Relaxed point defects in InNbO4 (P2/c)

Each is one defect in a periodic cell, named by the atoms that it adds and removes. Nearby atoms may have rearranged, and its site needn't be the most stable one. Unless it was free, the lattice is the bulk crystal's, which may come from another functional.

One In vacancy (In15Nb16O64, charge -2, atomic moments summing to 0.8 μB), loosely relaxed in r2SCAN:
95
Lattice="9.7154 -5.7981 0.0096 -9.7154 -5.7981 -0.0096 0.1936 -5.7981 -10.3059" pbc="T T T"
O -3.312 -15.079 -9.975
O 1.611 -15.036 -10.013
O -3.299 -9.315 -10.003
O 1.562 -9.297 -9.967
O 1.432 -6.515 -9.855
O -3.506 -12.277 -9.798
O 1.34 -12.259 -9.812
O 6.184 -12.256 -9.834
Nb -2.239 -13.494 -8.999
Nb 2.575 -13.497 -9.048
In -4.675 -10.561 -9.014
In 0.17 -10.55 -9.021
In 5.012 -10.564 -9.027
Nb -2.246 -7.62 -9.046
Nb 2.584 -7.621 -8.996
O -5.845 -12.255 -8.208
O -1.002 -12.26 -8.232
O 3.842 -12.278 -8.244
O -1.096 -6.515 -8.185
O -6.064 -9.28 -8.074
O -1.226 -9.299 -8.075
O -1.28 -15.033 -8.022
O 3.638 -9.314 -8.039
O 1.546 -13.881 -7.371
O -3.378 -8.139 -7.433
O 1.504 -8.124 -7.395
O 6.322 -8.092 -7.39
O -3.544 -10.931 -7.223
O 1.288 -10.936 -7.231
O 6.136 -10.937 -7.238
O 1.39 -5.203 -7.133
Nb -7.209 -9.76 -6.47
Nb 7.432 -9.754 -6.488
Nb -2.295 -9.72 -6.46
Nb 2.55 -9.748 -6.451
In -4.75 -6.856 -6.467
In 0.115 -6.789 -6.504
In 0.115 -12.654 -6.444
In 4.969 -6.83 -6.406
O -1.055 -10.927 -5.657
O -5.881 -10.902 -5.643
O 3.788 -10.941 -5.637
O -1.065 -5.131 -5.62
O -1.261 -8.091 -5.499
O 3.591 -8.124 -5.469
O 8.449 -8.116 -5.477
O -6.097 -8.099 -5.433
O -3.385 -9.262 -4.852
O -8.255 -9.277 -4.823
O 1.461 -9.296 -4.829
O 6.312 -9.263 -4.833
O 1.251 -12.26 -4.67
O -3.605 -6.442 -4.684
O 1.225 -6.5 -4.642
O 6.119 -6.448 -4.631
In -4.787 -10.492 -3.873
In 0.064 -10.548 -3.866
In 4.927 -10.521 -3.862
Nb 2.499 -7.669 -3.855
Nb 7.361 -7.666 -3.868
Nb -7.207 -7.639 -3.868
Nb -2.368 -7.638 -3.877
In 0.083 -4.752 -3.868
O -1.079 -12.298 -3.094
O -1.109 -6.461 -3.067
O -5.968 -6.443 -3.063
O 3.741 -6.447 -3.096
O -6.187 -9.261 -2.892
O -1.319 -9.278 -2.923
O 3.546 -9.263 -2.89
O -1.317 -3.499 -2.909
O -3.475 -8.097 -2.31
O 6.27 -8.123 -2.257
O 1.409 -8.116 -2.248
O 1.403 -2.294 -2.236
O 1.208 -10.928 -2.112
O -3.645 -5.143 -2.096
O 1.198 -5.128 -2.076
O 6.023 -5.104 -2.093
Nb -2.364 -9.761 -1.276
In -4.826 -6.856 -1.279
In 0.027 -6.856 -1.293
In 4.888 -6.832 -1.319
Nb -2.406 -3.95 -1.285
Nb 2.44 -3.922 -1.273
Nb 2.424 -9.751 -1.229
In 0.031 -0.99 -1.23
O -1.25 -11.006 -0.603
O -5.994 -5.14 -0.494
O -1.146 -5.138 -0.503
O 3.687 -5.134 -0.511
O -1.402 -8.084 -0.364
O 3.538 -8.093 -0.336
O -1.359 -2.326 -0.341
O 3.521 -2.341 -0.303
